Relaxed structures from a DFT study of these cases, among others:
- the (201) surface of IrSi (Pnma)
- the (102) surface of IrSi (Pnma)
- the (011) surface of IrSi (Pnma)
- the (100) surface of IrSi (Pnma)
- the (110) surface of IrSi (Pnma)
- the (101) surface of IrSi (Pnma)
- the (001) surface of IrSi (Pnma)
- the (111) surface of IrSi (Pnma)

They can include metastable forms and reference structures, such as a clean host or a free molecule. Learned potentials proposed many of the starting structures, and made any amorphous part.

A slab (10 Ir and 8 Si atoms), relaxed in rev-vdW-DF2 with the first 4 atoms held:
18
Lattice="3.2949 0 0 0 5.5565 0 0 0 27" pbc="T T F"
Si 2.471 3.793 11.388
Ir 0.824 5.543 12.265
Ir 0.824 2.765 12.829
Si 2.471 1.015 13.706
Ir 0.824 5.35 6.245
Ir 0.824 2.718 6.699
Si 2.472 1.074 7.299
Si 0.824 4.477 8.349
Ir 2.471 2.754 9.136
Ir 2.471 0.007 9.708
Si 0.824 1.763 10.579
Si 0.824 4.542 14.515
Ir 2.471 2.785 15.385
Ir 2.471 5.533 15.957
Si 0.824 1.699 16.744
Si 2.471 3.853 17.795
Ir 0.824 5.497 18.395
Ir 0.823 2.572 18.849

A slab (10 Ir and 10 Si atoms), relaxed in rev-vdW-DF2 with the first 4 atoms held:
20
Lattice="3.2949 0 0 0 5.5565 0 0 0 29" pbc="T T F"
Ir 2.471 0.013 12.265
Si 0.824 1.763 13.143
Si 2.471 3.793 13.957
Ir 0.824 5.543 14.835
Ir 2.472 0.187 6.217
Si 0.825 1.706 6.807
Si 2.472 3.952 7.7
Ir 0.824 0.062 8.639
Ir 0.824 2.811 8.989
Si 2.472 1.031 10.04
Si 0.824 4.538 10.816
Ir 2.471 2.795 11.683
Ir 0.824 2.761 15.417
Si 2.471 1.018 16.284
Si 0.824 4.525 17.06
Ir 2.472 2.745 18.111
Ir 2.472 5.494 18.461
Si 0.824 1.604 19.4
Si 2.472 3.85 20.293
Ir 0.824 5.369 20.883

A slab (8 Ir and 10 Si atoms), relaxed in rev-vdW-DF2 with the first 4 atoms held:
18
Lattice="3.2949 0 0 0 5.5565 0 0 0 27" pbc="T T F"
Ir 2.471 0.013 11.388
Si 0.824 1.763 12.265
Si 2.471 3.793 13.08
Ir 0.824 5.543 13.957
Si 0.824 1.875 6.093
Si 2.471 3.78 6.871
Ir 0.824 5.547 7.6
Ir 0.824 2.746 8.375
Si 2.471 0.997 9.131
Si 0.824 4.544 9.985
Ir 2.471 2.788 10.839
Ir 0.824 2.768 14.506
Si 2.471 1.013 15.36
Si 0.824 4.56 16.215
Ir 2.471 2.811 16.97
Ir 2.471 0.01 17.745
Si 0.824 1.776 18.475
Si 2.471 3.681 19.252

A slab (10 Ir and 10 Si atoms), relaxed in rev-vdW-DF2 with the first 4 atoms held:
20
Lattice="3.2949 0 0 0 5.5565 0 0 0 28" pbc="T T F"
Si 0.824 4.542 12.265
Ir 2.471 2.792 13.143
Ir 2.471 0.013 13.706
Si 0.824 1.763 14.583
Si 0.826 4.389 6.197
Ir 2.473 2.789 6.965
Ir 2.473 0.061 7.415
Si 0.826 1.744 8.339
Si 2.473 3.842 9.123
Ir 0.825 5.553 10.013
Ir 0.825 2.782 10.549
Si 2.472 1.029 11.454
Si 2.47 3.807 15.395
Ir 0.822 0.004 16.299
Ir 0.821 2.774 16.835
Si 2.469 1.063 17.725
Si 0.821 4.522 18.509
Ir 2.468 2.839 19.433
Ir 2.468 0.01 19.883
Si 0.82 1.61 20.651

A slab (10 Ir and 12 Si atoms), relaxed in rev-vdW-DF2 with the first 4 atoms held:
22
Lattice="3.2949 0 0 0 6.2652 0 0 0 28" pbc="T T F"
Si 2.471 3.54 12.305
Ir 2.471 1.285 13.306
Ir 0.824 4.981 13.333
Si 0.824 2.725 14.335
Si 0.825 0.432 6.045
Si 2.473 3.51 6.939
Ir 2.473 1.267 7.69
Ir 0.826 4.955 7.709
Si 0.826 2.686 8.851
Si 2.473 5.855 9.528
Ir 2.474 1.857 10.532
Ir 0.826 4.426 10.54
Si 0.825 0.405 11.56
Si 2.474 5.86 15.08
Ir 2.474 1.839 16.1
Ir 0.827 4.408 16.108
Si 0.827 0.41 17.112
Si 2.477 3.578 17.789
Ir 2.477 1.308 18.931
Ir 0.831 4.996 18.949
Si 0.829 2.753 19.701
Si 2.479 5.832 20.595

A slab (10 Ir and 10 Si atoms), relaxed in rev-vdW-DF2 with the first 4 atoms held:
20
Lattice="3.2949 0 0 0 6.2652 0 0 0 27" pbc="T T F"
Si 2.471 3.54 11.556
Ir 2.471 1.285 12.558
Ir 0.824 4.981 12.585
Si 0.824 2.725 13.586
Si 2.472 3.586 6.175
Ir 2.472 1.36 7.019
Ir 0.825 5.066 7.041
Si 0.825 2.721 8.018
Si 2.472 5.862 8.781
Ir 2.473 1.841 9.797
Ir 0.825 4.397 9.797
Si 0.825 0.404 10.803
Si 2.47 5.86 14.339
Ir 2.47 1.868 15.345
Ir 0.822 4.424 15.346
Si 0.823 0.404 16.361
Si 2.471 3.544 17.125
Ir 2.472 1.2 18.102
Ir 0.824 4.905 18.124
Si 0.824 2.679 18.968

A slab (12 Ir and 10 Si atoms), relaxed in rev-vdW-DF2 with the first 4 atoms held:
22
Lattice="3.2949 0 0 0 6.2652 0 0 0 27" pbc="T T F"
Ir 0.824 4.417 11.583
Si 0.824 0.407 12.585
Si 2.471 3.54 13.333
Ir 2.471 1.285 14.335
Ir 2.471 1.77 6.109
Ir 0.824 4.115 6.181
Si 0.824 0.171 6.715
Si 2.471 3.527 7.751
Ir 2.472 1.319 8.77
Ir 0.824 5.036 8.819
Si 0.824 2.703 9.815
Si 2.471 5.868 10.524
Ir 2.471 1.839 11.563
Ir 0.824 4.972 14.355
Si 0.824 2.736 15.394
Si 2.471 5.836 16.103
Ir 2.471 1.903 17.099
Ir 0.824 4.452 17.148
Si 0.824 0.394 18.167
Si 2.471 3.304 19.203
Ir 2.471 0.983 19.737
Ir 0.824 4.903 19.809

A slab (16 Ir and 14 Si atoms), relaxed in rev-vdW-DF2 with the first 8 atoms held:
30
Lattice="3.2949 0 0 0 8.3742 0 0 0 28" pbc="T T F"
Ir 2.471 3.129 12.049
Ir 0.824 7.298 12.069
Si 2.471 0.684 12.255
Si 2.471 5.481 12.796
Si 0.824 3.525 13.774
Si 0.824 8.321 14.314
Ir 2.471 1.707 14.501
Ir 0.824 5.876 14.521
Si 0.822 7.472 6.086
Ir 2.47 0.771 6.307
Ir 0.822 5.127 6.435
Ir 0.821 2.614 7.868
Si 2.469 4.427 7.987
Ir 2.47 6.908 7.993
Si 2.469 0.864 8.671
Si 0.823 7.277 9.646
Si 0.823 3.64 10.106
Ir 2.47 5.359 10.308
Ir 0.823 1.239 10.41
Ir 2.471 7.766 16.159
Ir 0.824 3.646 16.261
Si 2.471 5.365 16.463
Si 2.471 1.728 16.924
Si 0.823 8.14 17.899
Ir 0.824 2.096 18.576
Si 0.823 4.577 18.582
Ir 2.47 6.39 18.702
Ir 2.471 3.877 20.133
Ir 0.825 8.233 20.264
Si 2.472 1.532 20.484

A slab (16 Ir and 12 Si atoms), relaxed in rev-vdW-DF2 with the first 8 atoms held:
28
Lattice="3.2949 0 0 0 8.3742 0 0 0 28" pbc="T T F"
Ir 2.471 3.129 11.862
Ir 0.824 7.298 11.882
Si 2.471 0.684 12.069
Si 2.471 5.481 12.609
Si 0.824 3.525 13.587
Si 0.824 8.321 14.128
Ir 2.471 1.707 14.314
Ir 0.824 5.876 14.334
Ir 2.471 0.756 6.287
Ir 0.824 5.132 6.41
Ir 0.824 2.603 7.716
Ir 2.471 6.97 7.692
Si 2.471 4.4 7.896
Si 2.471 0.879 8.537
Si 0.824 7.205 9.409
Si 0.824 3.641 9.939
Ir 2.471 5.398 10.135
Ir 0.824 1.209 10.217
Ir 2.471 7.797 15.979
Ir 0.824 3.607 16.061
Si 2.471 5.364 16.257
Si 2.471 1.8 16.787
Si 0.824 8.127 17.659
Si 0.824 4.605 18.3
Ir 0.824 2.036 18.504
Ir 2.471 6.403 18.48
Ir 2.471 3.874 19.786
Ir 0.823 8.249 19.909

A slab (16 Ir and 16 Si atoms), relaxed in rev-vdW-DF2 with the first 6 atoms held:
32
Lattice="3.2949 0 0 0 8.3742 0 0 0 28" pbc="T T F"
Si 0.824 3.634 12.423
Ir 0.824 1.189 12.629
Ir 2.471 5.394 12.609
Ir 2.471 3.129 14.314
Ir 0.824 7.298 14.334
Si 2.471 0.684 14.521
Ir 2.47 2.233 6.117
Ir 0.822 6.425 6.133
Si 2.47 8.171 6.148
Si 2.47 4.594 6.654
Si 0.822 2.555 7.715
Si 0.823 7.345 8.297
Ir 2.47 0.711 8.475
Ir 0.823 4.879 8.481
Ir 0.823 2.616 10.176
Ir 2.471 6.82 10.167
Si 2.471 4.374 10.362
Si 2.471 0.799 10.919
Si 0.823 7.21 11.888
Si 2.472 5.482 15.055
Si 0.824 3.52 16.025
Si 0.825 8.318 16.582
Ir 2.472 1.702 16.768
Ir 0.825 5.873 16.777
Ir 0.826 3.608 18.469
Ir 2.473 7.815 18.463
Si 2.473 5.348 18.647
Si 2.474 1.764 19.229
Si 0.826 8.1 20.29
Ir 0.826 2.087 20.827
Si 0.826 4.523 20.796
Ir 2.474 6.269 20.811

A slab (12 Ir and 16 Si atoms), relaxed in rev-vdW-DF2 with the first 6 atoms held:
28
Lattice="3.2949 0 0 0 8.3742 0 0 0 28" pbc="T T F"
Si 0.824 3.634 12.216
Ir 0.824 1.189 12.423
Ir 2.471 5.394 12.403
Ir 2.471 3.129 14.108
Ir 0.824 7.298 14.128
Si 2.471 0.684 14.314
Si 2.471 8.007 6.017
Si 2.471 5.742 6.855
Si 0.824 2.493 7.608
Si 0.824 7.412 8.072
Ir 2.471 0.846 8.232
Ir 0.824 4.788 8.165
Ir 2.471 6.797 9.895
Ir 0.824 2.622 10.007
Si 2.471 4.349 10.197
Si 2.471 0.786 10.711
Si 0.824 7.201 11.663
Si 2.471 5.491 14.867
Si 0.824 3.533 15.82
Si 0.824 8.344 16.334
Ir 2.471 1.697 16.524
Ir 0.824 5.896 16.635
Ir 0.824 3.474 18.299
Ir 2.471 7.904 18.367
Si 2.471 5.282 18.458
Si 2.471 1.826 18.923
Si 0.824 6.951 19.678
Si 0.824 4.686 20.516

A slab (12 Ir and 14 Si atoms), relaxed in rev-vdW-DF2 with the first 6 atoms held:
26
Lattice="3.2949 0 0 0 8.3742 0 0 0 27" pbc="T T F"
Si 0.824 3.634 11.676
Ir 0.824 1.189 11.882
Ir 2.471 5.394 11.862
Ir 2.471 3.129 13.567
Ir 0.824 7.298 13.587
Si 2.471 0.684 13.773
Si 2.47 4.343 5.982
Si 0.823 2.352 7.064
Si 0.823 7.237 7.541
Ir 0.823 4.809 7.617
Ir 2.47 0.693 7.722
Ir 0.824 2.629 9.446
Ir 2.471 6.774 9.399
Si 2.471 4.354 9.634
Si 2.471 0.78 10.148
Si 0.823 7.203 11.14
Si 2.471 5.489 14.309
Si 0.824 3.539 15.301
Si 0.823 8.339 15.815
Ir 2.471 1.69 16.003
Ir 0.824 5.919 16.05
Ir 0.823 3.626 17.727
Ir 2.47 7.884 17.832
Si 2.471 5.456 17.908
Si 2.471 1.967 18.385
Si 0.823 8.35 19.467

A slab (16 Ir and 16 Si atoms), relaxed in rev-vdW-DF2 with the first 8 atoms held:
32
Lattice="3.2949 0 0 0 8.3742 0 0 0 29" pbc="T T F"
Ir 0.824 2.611 12.609
Ir 2.471 6.816 12.589
Si 2.471 4.371 12.796
Si 2.471 0.793 13.336
Si 0.824 7.211 14.314
Si 0.824 3.634 14.855
Ir 2.471 5.394 15.041
Ir 0.824 1.189 15.062
Si 0.824 6.346 6.121
Si 0.824 2.674 6.573
Ir 2.471 4.529 6.7
Ir 0.825 0.262 6.91
Ir 2.472 2.199 8.419
Ir 0.824 6.268 8.514
Si 2.472 8.1 8.58
Si 2.472 4.508 9.153
Si 0.824 2.549 10.17
Si 0.824 7.328 10.712
Ir 2.472 0.716 10.858
Ir 0.824 4.87 10.929
Ir 2.471 3.135 16.722
Ir 0.824 7.289 16.793
Si 2.471 0.677 16.939
Si 2.47 5.456 17.481
Si 0.823 3.497 18.497
Ir 2.47 1.737 19.137
Si 0.823 8.28 19.071
Ir 0.823 5.806 19.231
Ir 2.47 7.744 20.741
Ir 0.822 3.477 20.95
Si 2.47 5.331 21.078
Si 2.47 1.659 21.53

A slab (18 Ir and 18 Si atoms), relaxed in rev-vdW-DF2 with the first 4 atoms held:
36
Lattice="5.5565 0 0 0 6.2652 0 0 0 27" pbc="T T F"
Ir 2.792 1.285 12.59
Ir 0.013 1.848 12.59
Si 3.793 3.54 12.59
Si 1.015 5.858 12.59
Ir 2.896 1.29 6.131
Ir 0.119 1.842 6.131
Si 3.843 3.415 6.054
Si 1.065 5.981 6.055
Ir 0.013 4.445 7.52
Ir 2.792 4.952 7.518
Si 4.548 0.421 7.628
Si 1.771 2.711 7.629
Ir 2.796 1.276 9.287
Ir 0.017 1.855 9.285
Si 3.811 3.556 9.277
Si 1.033 5.842 9.277
Si 4.554 0.416 10.935
Si 1.776 2.716 10.935
Ir 0.014 4.417 10.927
Ir 2.792 4.98 10.927
Si 4.554 0.416 14.244
Si 1.776 2.717 14.244
Ir 0.013 4.418 14.253
Ir 2.792 4.981 14.253
Ir 2.796 1.278 15.892
Ir 0.017 1.856 15.894
Si 3.811 3.557 15.903
Si 1.033 5.843 15.902
Si 1.771 2.713 17.55
Si 4.547 0.422 17.551
Ir 0.013 4.447 17.66
Ir 2.791 4.954 17.66
Ir 2.896 1.292 19.049
Ir 0.118 1.844 19.047
Si 3.843 3.418 19.125
Si 1.065 5.983 19.125

A slab (16 Ir and 20 Si atoms), relaxed in rev-vdW-DF2 with the first 8 atoms held:
36
Lattice="5.5565 0 0 0 7.0788 0 0 0 26" pbc="T T F"
Ir 2.792 0.222 11.045
Ir 5.543 3.761 11.045
Si 1.763 2.263 11.833
Si 1.015 5.803 11.833
Si 4.542 0.212 12.911
Si 3.793 3.751 12.911
Ir 0.013 2.254 13.699
Ir 2.765 5.793 13.699
Si 1.046 3.082 6.091
Si 1.738 6.598 6.088
Si 3.812 0.491 7.095
Si 4.522 4.033 7.105
Ir 2.749 2.545 7.676
Ir 0.029 6.088 7.676
Ir 5.548 1.99 8.028
Ir 2.787 5.527 8.036
Si 1.745 0.525 8.92
Si 1.035 4.063 8.923
Si 3.797 2.206 9.947
Si 4.539 5.745 9.948
Ir 0.002 0.707 10.783
Ir 2.777 4.246 10.784
Ir 2.78 1.768 13.96
Ir 5.555 5.308 13.961
Si 1.018 0.27 14.796
Si 1.76 3.809 14.796
Si 4.522 1.951 15.822
Si 3.812 5.49 15.822
Ir 2.77 0.487 16.71
Ir 0.009 4.026 16.713
Ir 2.808 3.468 17.068
Ir 5.528 7.006 17.068
Si 1.035 1.983 17.642
Si 1.745 5.523 17.645
Si 4.513 2.942 18.655
Si 3.821 6.487 18.655

A slab (20 Ir and 20 Si atoms), relaxed in rev-vdW-DF2 with the first 8 atoms held:
40
Lattice="5.5565 0 0 0 7.0788 0 0 0 27" pbc="T T F"
Si 3.793 2.218 11.832
Si 4.542 5.757 11.832
Ir 0.013 0.72 12.62
Ir 2.765 4.259 12.62
Ir 2.792 0.222 12.882
Ir 5.543 3.761 12.882
Si 1.763 2.263 13.67
Si 1.015 5.803 13.67
Si 4.55 2.539 6.24
Si 3.784 6.078 6.24
Ir 2.737 1.041 6.808
Ir 0.041 4.58 6.808
Ir 5.495 0.51 7.03
Ir 2.84 4.049 7.03
Si 1.065 2.564 7.773
Si 1.713 6.104 7.773
Si 3.806 0.716 8.892
Si 4.528 4.255 8.892
Ir 2.773 2.751 9.744
Ir 0.005 6.29 9.743
Ir 5.555 2.275 9.958
Ir 2.779 5.814 9.958
Si 1.755 0.758 10.751
Si 1.024 4.298 10.751
Si 4.534 0.179 14.751
Si 3.804 3.717 14.75
Ir 0.003 2.202 15.546
Ir 2.778 5.739 15.54
Ir 2.785 1.722 15.756
Ir 5.553 5.266 15.757
Si 1.03 0.22 16.611
Si 1.751 3.76 16.607
Si 4.491 1.907 17.729
Si 3.842 5.448 17.726
Ir 2.716 0.423 18.473
Ir 0.061 3.962 18.467
Ir 2.819 3.432 18.69
Ir 5.514 6.971 18.693
Si 1.005 1.934 19.261
Si 1.771 5.473 19.26

A slab (24 Ir and 20 Si atoms), relaxed in rev-vdW-DF2 with the first 8 atoms held:
44
Lattice="5.5565 0 0 0 7.0788 0 0 0 28" pbc="T T F"
Ir 5.543 2.227 12.095
Ir 2.792 5.767 12.095
Si 1.763 0.73 12.882
Si 1.015 4.269 12.882
Si 3.793 2.218 13.961
Si 4.542 5.757 13.961
Ir 0.013 0.72 14.749
Ir 2.765 4.259 14.749
Ir 5.511 2.87 6.147
Ir 2.818 6.408 6.16
Ir 2.882 2.663 6.461
Ir 5.449 6.2 6.466
Si 1.199 1.007 6.714
Si 1.572 4.544 6.722
Si 4.56 2.418 8.177
Si 3.778 5.953 8.185
Ir 2.693 0.95 8.785
Ir 0.084 4.488 8.801
Ir 5.495 0.425 9.101
Ir 2.84 3.962 9.106
Si 1.039 2.488 9.95
Si 1.739 6.031 9.951
Si 3.769 0.67 10.97
Si 4.564 4.208 10.977
Ir 2.774 2.725 11.855
Ir 0.004 6.267 11.855
Ir 2.797 0.218 15.011
Ir 5.537 3.757 15.011
Si 1.741 2.262 15.781
Si 1.038 5.801 15.781
Si 4.542 0.177 16.879
Si 3.792 3.716 16.879
Ir 0.029 2.23 17.679
Ir 2.749 5.77 17.68
Ir 2.805 1.675 17.846
Ir 5.529 5.215 17.846
Si 0.925 0.211 18.653
Si 1.853 3.75 18.652
Si 4.146 1.911 20.004
Si 4.188 5.451 20.005
Ir 2.663 0.117 20.3
Ir 0.115 3.656 20.299
Ir 5.554 0.164 20.746
Ir 2.781 3.703 20.746

A slab (20 Ir and 20 Si atoms), relaxed in rev-vdW-DF2 with the first 8 atoms held:
40
Lattice="5.5565 0 0 0 7.0788 0 0 0 28" pbc="T T F"
Ir 5.543 2.227 11.832
Ir 2.792 5.767 11.832
Si 1.763 0.73 12.62
Si 1.015 4.269 12.62
Si 3.793 2.218 13.699
Si 4.542 5.757 13.699
Ir 0.013 0.72 14.486
Ir 2.765 4.259 14.486
Ir 2.765 2.716 6.297
Ir 0.012 6.256 6.297
Si 1.335 0.979 6.71
Si 1.442 4.518 6.71
Si 4.541 2.719 7.861
Si 3.793 6.259 7.862
Ir 2.779 1.182 8.685
Ir 5.556 4.722 8.684
Ir 0.009 0.753 8.786
Ir 2.769 4.292 8.784
Si 1.021 2.741 9.714
Si 1.757 6.28 9.714
Si 3.816 0.671 10.787
Si 4.518 4.211 10.787
Ir 2.766 2.723 11.527
Ir 0.012 6.262 11.527
Ir 2.791 0.225 14.791
Ir 5.544 3.764 14.792
Si 1.74 2.276 15.533
Si 1.038 5.816 15.532
Si 4.535 0.207 16.605
Si 3.8 3.746 16.605
Ir 5.547 2.196 17.536
Ir 2.788 5.735 17.533
Ir 2.777 1.766 17.635
Ir 0.001 5.305 17.635
Si 1.015 0.228 18.457
Si 1.763 3.768 18.458
Si 4.22 1.97 19.61
Si 4.112 5.508 19.609
Ir 2.79 0.231 20.022
Ir 5.544 3.771 20.023

A slab (20 Ir and 18 Si atoms), relaxed in rev-vdW-DF2 with the first 8 atoms held:
38
Lattice="6.2652 0 0 0 6.4599 0 0 0 26" pbc="T T F"
Si 3.54 5.929 11.157
Ir 1.285 0.33 11.668
Ir 4.417 3.583 11.682
Si 0.407 4.445 12.193
Si 5.858 1.859 12.575
Ir 1.848 2.72 13.085
Ir 4.981 5.973 13.099
Si 2.725 0.374 13.61
Ir 4.454 0.293 6.361
Ir 1.114 3.34 6.364
Si 0.376 1.113 6.499
Si 5.864 5.009 6.862
Ir 1.798 5.931 7.487
Ir 5.001 2.783 7.628
Si 2.809 3.678 7.883
Si 3.483 1.07 8.367
Ir 1.292 1.924 8.867
Ir 4.413 5.238 8.904
Si 0.402 6.084 9.382
Si 5.888 3.5 9.767
Ir 4.985 1.191 10.277
Ir 1.855 4.362 10.257
Si 2.735 2.053 10.791
Si 3.531 4.25 13.977
Ir 4.411 1.941 14.511
Ir 1.28 5.113 14.49
Si 0.378 2.803 15
Si 5.863 0.219 15.386
Ir 1.853 1.065 15.863
Ir 4.974 4.379 15.9
Si 2.783 5.234 16.4
Si 3.457 2.626 16.884
Ir 1.265 3.52 17.138
Ir 4.468 0.373 17.281
Si 0.401 1.295 17.906
Si 5.89 5.191 18.267
Ir 5.152 2.964 18.403
Ir 1.811 6.01 18.406

A slab (18 Ir and 20 Si atoms), relaxed in rev-vdW-DF2 with the first 6 atoms held:
38
Lattice="6.2652 0 0 0 6.4599 0 0 0 27" pbc="T T F"
Si 2.725 2.055 11.668
Si 3.54 5.929 12.05
Ir 1.285 0.33 12.561
Ir 4.417 3.583 12.574
Si 0.407 4.445 13.085
Si 5.858 1.859 13.467
Si 2.891 5.335 6.239
Si 3.41 2.454 6.561
Ir 1.438 3.593 6.939
Ir 4.399 0.424 7.083
Si 0.423 1.371 7.283
Si 5.9 5.139 7.749
Ir 1.818 6.127 8.24
Ir 5.043 2.907 8.288
Si 2.742 3.755 8.899
Si 3.531 1.17 9.24
Ir 1.292 2.028 9.722
Ir 4.41 5.306 9.682
Si 0.416 6.137 10.223
Si 5.846 3.555 10.635
Ir 4.987 1.196 11.146
Ir 1.849 4.416 11.146
Ir 1.855 2.718 13.989
Ir 4.981 5.958 13.99
Si 2.714 0.359 14.5
Si 3.548 4.237 14.912
Ir 4.424 1.887 15.414
Ir 1.277 5.069 15.453
Si 0.398 2.745 15.895
Si 5.875 0.159 16.236
Ir 1.91 1.008 16.846
Ir 4.95 4.248 16.894
Si 2.767 5.236 17.386
Si 3.555 2.545 17.852
Ir 1.266 3.492 18.051
Ir 4.571 0.322 18.196
Si 0.278 1.46 18.573
Si 6.023 5.04 18.896

A slab (18 Ir and 18 Si atoms), relaxed in rev-vdW-DF2 with the first 6 atoms held:
36
Lattice="6.2652 0 0 0 6.4599 0 0 0 26" pbc="T T F"
Si 2.725 2.055 11.286
Si 3.54 5.929 11.668
Ir 1.285 0.33 12.179
Ir 4.417 3.583 12.193
Si 0.407 4.445 12.703
Si 5.858 1.859 13.085
Si 3.357 2.515 6.158
Ir 1.26 3.368 6.678
Ir 4.416 0.462 6.844
Si 0.425 1.216 7.023
Si 5.916 5.078 7.317
Ir 4.981 2.901 7.919
Ir 1.823 5.998 7.971
Si 2.745 3.758 8.432
Si 3.499 1.147 8.912
Ir 4.435 5.307 9.297
Ir 1.27 2.004 9.352
Si 0.41 6.128 9.87
Si 5.843 3.548 10.24
Ir 4.984 1.189 10.792
Ir 1.859 4.4 10.754
Ir 1.851 2.726 13.58
Ir 4.992 5.974 13.618
Si 2.71 0.366 14.132
Si 3.542 4.247 14.501
Ir 4.402 1.91 15.019
Ir 1.301 5.068 15.074
Si 0.366 2.767 15.459
Si 5.876 0.157 15.94
Ir 4.955 4.376 16.4
Ir 1.847 1.014 16.454
Si 2.782 5.297 17.054
Si 3.557 2.699 17.348
Ir 1.283 3.454 17.527
Ir 4.392 0.547 17.695
Si 0.223 1.401 18.214

A slab (22 Ir and 24 Si atoms), relaxed in rev-vdW-DF2 with the first 8 atoms held:
46
Lattice="3.2949 0 0 0 12.7574 0 0 0 28" pbc="T T F"
Si 0.824 3.738 12.112
Ir 2.471 1.783 12.207
Si 2.471 9.465 12.48
Ir 2.471 11.844 13.081
Ir 0.824 5.718 13.585
Si 0.824 8.097 14.186
Ir 0.824 3.022 14.459
Si 2.471 1.066 14.554
Si 0.824 9.867 6.229
Si 2.472 3.024 6.359
Ir 0.824 4.811 6.384
Si 0.823 0.558 6.712
Ir 2.471 11.541 6.82
Si 2.472 6.441 6.925
Ir 2.471 8.748 7.557
Ir 0.824 2.549 8.064
Si 0.824 5.01 8.726
Si 2.471 10.774 9.113
Ir 0.824 12.71 9.056
Si 0.824 8.558 9.397
Ir 2.471 6.638 9.472
Si 2.471 1.543 9.783
Ir 2.471 3.919 10.328
Ir 0.824 10.543 10.836
Si 0.824 0.176 11.497
Ir 0.824 7.859 11.739
Si 2.471 5.906 11.817
Si 0.824 11.656 14.849
Ir 2.471 9.704 14.927
Si 2.471 4.629 15.169
Ir 2.471 7.02 15.83
Ir 0.824 0.886 16.339
Si 0.824 3.261 16.883
Ir 0.824 10.924 17.194
Si 2.471 9.004 17.269
Ir 2.471 4.853 17.61
Si 0.824 6.789 17.553
Si 2.471 12.552 17.94
Ir 2.472 2.256 18.602
Ir 0.824 8.814 19.109
Si 0.824 11.122 19.741
Ir 0.824 6.021 19.846
Si 2.471 4.246 19.955
Si 0.824 1.781 20.308
Ir 2.471 12.751 20.282
Si 2.471 7.695 20.437

A slab (22 Ir and 22 Si atoms), relaxed in rev-vdW-DF2 with the first 8 atoms held:
44
Lattice="3.2949 0 0 0 12.7574 0 0 0 28" pbc="T T F"
Si 0.824 3.738 11.84
Ir 2.471 1.783 11.935
Si 2.471 9.465 12.207
Ir 2.471 11.844 12.809
Ir 0.824 5.718 13.313
Si 0.824 8.097 13.914
Ir 0.824 3.022 14.186
Si 2.471 1.066 14.282
Si 2.47 3.206 6.096
Ir 0.823 4.964 6.142
Si 0.823 0.392 6.369
Ir 2.47 11.5 6.672
Si 2.47 6.587 6.756
Ir 2.471 8.911 7.391
Ir 0.823 2.511 7.643
Si 0.823 5.011 8.483
Ir 0.823 12.731 8.771
Si 2.471 10.808 8.911
Si 0.823 8.575 9.057
Ir 2.471 6.638 9.255
Si 2.471 1.543 9.487
Ir 2.471 3.894 10.039
Ir 0.823 10.561 10.59
Si 0.824 0.188 11.211
Ir 0.824 7.872 11.462
Si 2.471 5.908 11.563
Si 0.824 11.654 14.558
Ir 2.471 9.691 14.66
Si 2.471 4.617 14.91
Ir 2.471 7.001 15.532
Ir 0.824 0.911 16.083
Si 0.824 3.262 16.635
Ir 0.824 10.924 16.867
Si 2.471 8.987 17.065
Si 0.824 6.754 17.211
Ir 2.471 4.831 17.35
Si 2.471 12.551 17.638
Ir 2.472 2.294 18.478
Ir 0.824 8.651 18.731
Ir 0.824 6.062 19.45
Si 0.824 10.975 19.366
Si 2.471 4.412 19.752
Si 0.824 1.599 20.025
Ir 2.471 12.598 19.98

A slab (20 Ir and 20 Si atoms), relaxed in rev-vdW-DF2 with the first 8 atoms held:
40
Lattice="3.2949 0 0 0 12.7574 0 0 0 27" pbc="T T F"
Si 0.824 3.738 11.458
Ir 2.471 1.783 11.553
Si 2.471 9.465 11.825
Ir 2.471 11.844 12.427
Ir 0.824 5.718 12.93
Si 0.824 8.097 13.532
Ir 0.824 3.022 13.804
Si 2.471 1.066 13.9
Si 0.823 0.607 6.147
Ir 2.47 11.623 6.309
Si 2.507 6.629 6.366
Ir 2.47 8.952 7.005
Ir 0.824 2.593 7.608
Si 0.822 4.991 7.942
Si 2.472 10.82 8.526
Ir 0.824 12.669 8.451
Si 0.823 8.577 8.664
Ir 2.468 6.611 8.775
Si 2.471 1.604 9.076
Ir 2.471 3.974 9.712
Ir 0.824 10.527 10.238
Si 0.824 0.184 10.838
Ir 0.824 7.848 11.057
Si 2.471 5.924 11.165
Si 0.824 11.639 14.192
Ir 2.471 9.714 14.3
Si 2.471 4.621 14.519
Ir 2.471 7.036 15.119
Ir 0.824 0.831 15.646
Si 0.824 3.201 16.281
Ir 0.823 10.951 16.582
Si 2.471 8.985 16.693
Si 0.824 6.743 16.831
Ir 2.471 4.894 16.906
Si 2.471 12.571 17.416
Ir 2.471 2.212 17.749
Ir 0.823 8.611 18.352
Ir 0.824 5.939 19.048
Si 0.827 10.935 18.991
Si 2.471 4.198 19.21

A slab (18 Ir and 18 Si atoms), relaxed in rev-vdW-DF2 with the first 8 atoms held:
36
Lattice="3.2949 0 0 0 12.7574 0 0 0 26" pbc="T T F"
Si 0.824 3.738 11.09
Ir 2.471 1.783 11.185
Si 2.471 9.465 11.458
Ir 2.471 11.844 12.059
Ir 0.824 5.718 12.563
Si 0.824 8.097 13.164
Ir 0.824 3.022 13.437
Si 2.471 1.066 13.532
Si 2.491 6.533 6.055
Ir 2.468 8.851 6.742
Ir 0.825 2.698 7.351
Si 0.823 5.028 7.647
Si 2.472 10.878 8.057
Ir 0.824 12.707 8.052
Si 0.822 8.618 8.367
Ir 2.47 6.617 8.463
Si 2.472 1.653 8.663
Ir 2.471 3.985 9.397
Ir 0.824 10.539 9.882
Si 0.824 0.181 10.429
Ir 0.824 7.853 10.704
Si 2.471 5.909 10.827
Si 0.824 11.653 13.795
Ir 2.471 9.709 13.918
Si 2.471 4.624 14.193
Ir 2.471 7.022 14.74
Ir 0.824 0.819 15.224
Si 0.823 3.151 15.959
Ir 0.826 10.945 16.159
Si 2.474 8.943 16.255
Ir 2.471 4.854 16.571
Si 0.823 6.683 16.565
Si 2.472 12.534 16.975
Ir 2.47 2.107 17.271
Ir 0.828 8.711 17.88
Si 0.797 11.028 18.567
